Computed properties of LuZrSbO6 (P312)

This crystal was derived from LaHfSbO6 (P312; itself a constructed crystal) by replacing La by Lu, then replacing Hf by Zr.

Structure relaxed by r2SCAN in our DFT code. Also run on that structure: the hybrid HSE06 (VASP). Relaxed separately: PBEsol (our DFT code).

Computing times, on virtual CPUs of a shared AMD EPYC server
Method | k-points | One run
r2SCAN (our DFT code) | 6×6×6 | 49 s on 1 CPU
PBEsol (our DFT code) | 6×6×6 | 24 s on 1 CPU
r2SCAN+D3(BJ) (our DFT code) | 6×6×6 | 25 s on 1 CPU
HISS (our DFT code) | 3×3×3 | 41 s on 1 CPU
HSE06 (VASP) | 3×3×3 | not given
HSE06+BSE (VASP) | 5×5×5 | not given
One run is the wall time to compute the 9-atom cell from scratch, at fixed geometry with those k-points, plus any analysis of its bands, orbitals and charges, which differs between methods. The time of a method with +BSE in its name includes its semilocal bands and screening, but not the run whose gap it borrows.

Spin-orbit coupling is left out of the properties listed below, though the crystal holds Sb.

The crystal is trigonal (P312). Its primitive cell in JSON:
{"lattice_angstrom": [[5.3378, 0.0, 0.0], [-2.6689, 4.6227, 0.0], [0.0, 0.0, 4.7194]], "species": ["O", "O", "O", "O", "O", "O", "Sb", "Lu", "Zr"], "fractional": [[0.358, 0.0155, 0.2704], [0.9845, 0.3425, 0.2704], [0.6575, 0.642, 0.2704], [0.9845, 0.642, 0.7296], [0.6575, 0.0155, 0.7296], [0.358, 0.3425, 0.7296], [0.6667, 0.3333, 0.5], [0.0, 0.0, 0.0], [0.3333, 0.6667, 0.5]]}

Lu has 6 O at 2.26 Å; Zr has 6 O at 2.10 Å; Sb has 6 O at 1.99 Å.

Band gap (eV): r2SCAN gives 3.81, HSE06 gives 4.89, PBEsol gives 3.07
Formation energy (eV/atom): r2SCAN gives −2.888, PBEsol gives −2.690
Volume per atom (Å³): r2SCAN gives 12.94, PBEsol gives 12.88
Mean static permittivity: r2SCAN gives 16.7, PBEsol gives 18.2
Bulk modulus (GPa): PBEsol gives 155
Harmonic-mean electron mass (m_e): r2SCAN gives 0.489, PBEsol gives 0.451

In r2SCAN the gap is nearly direct; the valence edge is mainly O p. VdW-DF2 in the program VASP disagrees on the volume per atom, giving 13.88 Å³. Excitons were added by the Bethe-Salpeter equation (HSE06+BSE, in VASP), on r2SCAN bands moved rigidly to the gap of HSE06. The equation's k-mesh and limited bands can put its refractive index 5% off, or 10% near the absorption edge. HSE06's gap is often 1 to 3 eV too narrow in a wide-gap crystal, and about 1 eV in a thin film, which puts the excitons too low by as much, and an index up to 15% too high. In HSE06+BSE, the mean refractive index at 589 nm is 2.07.

At 0 K, r2SCAN finds no imaginary vibration at the zone centre.